Relaxed structures: P-421m BaS3(100) on Fm-3m MgO(100)

3 cells of BaS3(100) on 10 of MgO(100), with [001] along [001]; the film is strained by +1.5% and +0.5% in the plane and −1.2% along its normal. The learned potential PET-MAD placed the film on the substrate, for up to three pairs of terminations. DFT then relaxed up to 6 Å on each side of the interface, with the rest of the substrate held and the rest of the film rigid, and the same atoms of each slab alone.

The interface (18 Ba, 90 Mg, 90 O and 54 S atoms), relaxed in r2SCAN+rVV10:
252
Lattice="2.9591 2.9591 0 -14.7953 14.7953 0 0 0 53.76" pbc="T T F"
O 1.477 1.479 7.447
O -1.482 4.438 7.447
O 1.477 4.438 7.447
O -4.441 7.397 7.447
O -1.482 7.397 7.447
O -7.4 10.356 7.447
O -4.441 10.357 7.447
O -10.359 13.316 7.447
O -7.4 13.316 7.447
O -10.359 16.275 7.447
Mg -0.003 2.959 7.463
Mg 2.956 2.959 7.463
Mg -2.962 5.918 7.463
Mg -0.003 5.918 7.463
Mg -5.921 8.877 7.463
Mg -2.962 8.877 7.463
Mg -8.88 11.836 7.463
Mg -5.921 11.836 7.463
Mg -11.839 14.795 7.463
Mg -8.88 14.795 7.463
Mg 1.477 1.479 9.551
O -0.003 2.958 9.57
O 2.956 2.958 9.57
Mg -1.482 4.439 9.551
Mg 1.477 4.439 9.551
O -2.962 5.918 9.57
O -0.003 5.918 9.57
Mg -4.441 7.397 9.551
Mg -1.482 7.397 9.551
O -5.921 8.877 9.57
O -2.962 8.877 9.57
Mg -7.4 10.357 9.551
Mg -4.441 10.357 9.551
O -8.88 11.836 9.57
O -5.921 11.836 9.57
Mg -10.359 13.316 9.551
Mg -7.4 13.316 9.551
O -11.839 14.795 9.57
O -8.88 14.795 9.57
Mg -10.359 16.275 9.551
Mg -0.002 2.959 11.646
Mg 2.957 2.959 11.646
Mg -2.961 5.918 11.646
Mg -0.002 5.918 11.646
Mg -5.92 8.877 11.646
Mg -2.961 8.877 11.646
Mg -8.879 11.836 11.646
Mg -5.92 11.836 11.646
Mg -11.838 14.795 11.646
Mg -8.879 14.795 11.646
O 1.478 1.479 11.663
O -1.481 4.438 11.663
O 1.478 4.438 11.663
O -4.44 7.397 11.663
O -1.481 7.397 11.663
O -7.4 10.356 11.663
O -4.44 10.356 11.663
O -10.358 13.315 11.663
O -7.399 13.315 11.663
O -10.358 16.274 11.663
O 0 0 13.746
Mg -1.479 1.479 13.746
Mg 1.48 1.48 13.746
O -2.959 2.959 13.746
O 0 2.959 13.746
Mg -4.439 4.439 13.746
Mg -1.48 4.439 13.746
O -5.918 5.918 13.746
O -2.959 5.918 13.746
Mg -7.398 7.398 13.746
Mg -4.439 7.398 13.746
O -8.877 8.877 13.746
O -5.918 8.877 13.746
Mg -10.357 10.357 13.746
Mg -7.398 10.357 13.746
O -11.836 11.836 13.746
O -8.877 11.836 13.746
Mg -13.316 13.316 13.746
Mg -10.357 13.316 13.746
O -11.836 14.795 13.746
Mg 0 0 15.838
O -1.479 1.479 15.838
O 1.48 1.48 15.838
Mg -2.959 2.959 15.838
Mg 0 2.959 15.838
O -4.439 4.439 15.838
O -1.48 4.439 15.838
Mg -5.918 5.918 15.838
Mg -2.959 5.918 15.838
O -7.398 7.398 15.838
O -4.439 7.398 15.838
Mg -8.877 8.877 15.838
Mg -5.918 8.877 15.838
O -10.357 10.357 15.838
O -7.398 10.357 15.838
Mg -11.836 11.836 15.838
Mg -8.877 11.836 15.838
O -13.316 13.316 15.838
O -10.357 13.316 15.838
Mg -11.836 14.795 15.838
O 0 0 17.931
Mg -1.48 1.48 17.931
Mg 1.48 1.48 17.931
O -2.959 2.959 17.931
O 0 2.959 17.931
Mg -4.439 4.439 17.931
Mg -1.48 4.439 17.931
O -5.918 5.918 17.931
O -2.959 5.918 17.931
Mg -7.398 7.398 17.931
Mg -4.439 7.398 17.931
O -8.877 8.877 17.931
O -5.918 8.877 17.931
Mg -10.357 10.357 17.931
Mg -7.398 10.357 17.931
O -11.836 11.836 17.931
O -8.877 11.836 17.931
Mg -13.316 13.316 17.931
Mg -10.357 13.316 17.931
O -11.836 14.795 17.931
O 1.472 1.483 20.033
Mg -2.957 2.957 20.029
Mg -0.001 2.959 20.032
Mg 2.956 2.959 20.032
O -4.433 4.438 20.035
O -1.48 4.439 20.035
O 1.476 4.441 20.036
Mg -2.959 5.922 20.032
O -4.435 7.394 20.037
Mg -5.922 8.877 20.034
Mg -2.963 8.88 20.037
O -7.403 10.354 20.032
O -4.439 10.354 20.034
Mg -8.881 11.835 20.032
Mg -5.923 11.834 20.036
O -13.32 13.32 20.026
O -10.361 13.318 20.027
O -7.402 13.316 20.03
Mg -11.838 14.796 20.027
Mg -8.88 14.795 20.028
Mg 1.47 1.48 22.137
O -2.95 2.95 22.147
O -0.021 2.976 22.148
O 2.95 2.958 22.128
Mg -4.435 4.449 22.131
Mg -1.48 4.44 22.125
Mg 1.487 4.428 22.147
O -2.935 5.91 22.143
Mg -4.438 7.395 22.148
O -5.922 8.874 22.129
O -2.962 8.877 22.141
Mg -7.416 10.357 22.144
Mg -4.447 10.358 22.144
O -8.896 11.845 22.128
O -5.926 11.826 22.133
Mg -13.323 13.325 22.125
Mg -10.361 13.315 22.128
Mg -7.404 13.312 22.136
O -11.833 14.795 22.12
O -8.891 14.804 22.123
O 1.461 1.469 24.192
Mg 0.021 2.932 24.241
O -4.376 4.432 24.185
Mg 0.01 5.908 24.203
O -4.452 7.401 24.237
Mg -5.932 8.88 24.183
O -7.42 10.337 24.224
Mg -8.889 11.832 24.243
O -7.437 13.341 24.205
Mg -11.85 14.822 24.181
Mg -8.879 14.79 24.196
Mg 2.95 2.953 24.291
O 1.465 4.447 24.282
Mg -2.959 5.953 24.264
Mg -2.957 8.87 24.273
O -4.445 10.352 24.317
Mg -5.965 11.849 24.273
O -13.289 13.308 24.251
O -10.382 13.334 24.319
O -1.473 4.428 24.448
S -2.195 7.298 26.712
S -11.643 16.963 26.828
S -6.402 11.938 26.946
S -8.272 12.114 27.79
S 1.365 2.331 27.867
Ba -1.881 4.347 27.877
S -3.707 7.255 28.14
Ba -11.657 14.087 28.122
Ba -6.606 9.111 28.296
S 1.179 4.087 29.013
S -8.52 13.857 28.977
S -3.686 8.941 29.372
S -1.087 6.621 30.124
S -10.971 16.519 30.184
S -6.032 11.629 30.269
Ba 0.657 1.834 31.3
Ba -9.164 11.678 31.346
S -2.378 3.577 31.368
Ba -4.204 6.633 31.436
S -12.257 13.467 31.42
S -7.313 8.566 31.485
S 0.665 4.875 32.617
S -4.266 9.806 32.617
S -9.198 14.738 32.617
S -1.946 7.207 33.601
S -6.878 12.139 33.601
S -11.809 17.071 33.601
S 1.312 2.389 34.821
Ba -1.783 4.227 34.802
S -3.62 7.321 34.821
Ba -6.715 9.159 34.802
S -8.552 12.253 34.821
Ba -11.647 14.09 34.802
S 1.199 4.098 36.005
S -3.733 9.03 36.005
S -8.665 13.962 36.005
S -1.122 6.693 36.996
S -6.054 11.624 36.996
S -10.986 16.556 36.996
Ba 0.688 1.786 38.199
S -2.407 3.62 38.213
Ba -4.244 6.717 38.199
S -7.338 8.552 38.213
Ba -9.175 11.649 38.199
S -12.27 13.484 38.213
S 0.665 4.875 39.403
S -4.266 9.806 39.403
S -9.198 14.738 39.403
S -1.946 7.207 40.387
S -6.878 12.139 40.387
S -11.809 17.071 40.387
S 1.28 2.377 41.554
Ba -1.835 4.225 41.625
S -3.652 7.309 41.554
Ba -6.767 9.157 41.625
S -8.584 12.241 41.554
Ba -11.699 14.088 41.625
S 1.188 4.07 42.759
S -3.744 9.002 42.759
S -8.676 13.934 42.759
S -1.082 6.555 43.939
S -6.014 11.487 43.939
S -10.945 16.419 43.939
Ba 0.614 1.79 44.806
Ba -4.318 6.721 44.806
Ba -9.25 11.653 44.806
S -2.314 3.446 45.157
S -7.246 8.378 45.157
S -12.177 13.31 45.157
S 0.794 4.682 46.27
S -4.138 9.614 46.27
S -9.07 14.545 46.27

The strained slab of P-421m BaS3(100) alone (18 Ba and 54 S atoms), relaxed in r2SCAN+rVV10:
72
Lattice="2.9591 2.9591 0 -14.7953 14.7953 0 0 0 33.6" pbc="T T F"
S -1.852 7.101 7.037
S -6.784 12.033 7.037
S -11.715 16.964 7.037
S 1.364 2.287 8.168
S -3.568 7.219 8.168
S -8.5 12.151 8.168
Ba -1.905 4.304 8.479
Ba -6.837 9.236 8.479
Ba -11.769 14.167 8.479
S 1.214 4.024 9.379
S -3.717 8.956 9.379
S -8.649 13.887 9.379
S -1.215 6.688 10.528
S -6.147 11.62 10.528
S -11.079 16.552 10.527
Ba 0.593 1.822 11.652
S -2.489 3.632 11.74
Ba -4.339 6.754 11.652
S -7.42 8.565 11.74
Ba -9.271 11.685 11.652
S -12.352 13.496 11.74
S 0.569 4.891 12.914
S -4.362 9.823 12.914
S -9.294 14.754 12.914
S -2.042 7.223 13.898
S -6.973 12.155 13.898
S -11.905 17.087 13.898
S 1.216 2.406 15.118
Ba -1.879 4.243 15.099
S -3.716 7.337 15.118
Ba -6.811 9.175 15.099
S -8.648 12.269 15.118
Ba -11.742 14.107 15.099
S 1.103 4.114 16.302
S -3.829 9.046 16.302
S -8.761 13.978 16.302
S -1.218 6.709 17.293
S -6.15 11.64 17.293
S -11.081 16.572 17.293
Ba 0.592 1.802 18.496
S -2.502 3.636 18.51
Ba -4.34 6.733 18.496
S -7.434 8.568 18.51
Ba -9.271 11.665 18.496
S -12.366 13.5 18.51
S 0.569 4.891 19.7
S -4.362 9.823 19.7
S -9.294 14.754 19.7
S -2.042 7.223 20.684
S -6.973 12.155 20.684
S -11.905 17.087 20.684
S 1.184 2.393 21.851
Ba -1.931 4.241 21.922
S -3.748 7.325 21.851
Ba -6.863 9.173 21.922
S -8.68 12.257 21.851
Ba -11.794 14.105 21.922
S 1.092 4.086 23.056
S -3.84 9.018 23.056
S -8.772 13.95 23.056
S -1.178 6.571 24.236
S -6.109 11.503 24.236
S -11.041 16.435 24.236
Ba 0.518 1.806 25.103
Ba -4.414 6.737 25.103
Ba -9.346 11.669 25.103
S -2.41 3.463 25.454
S -7.342 8.394 25.454
S -12.273 13.326 25.454
S 0.698 4.698 26.567
S -4.234 9.63 26.567
S -9.165 14.561 26.567
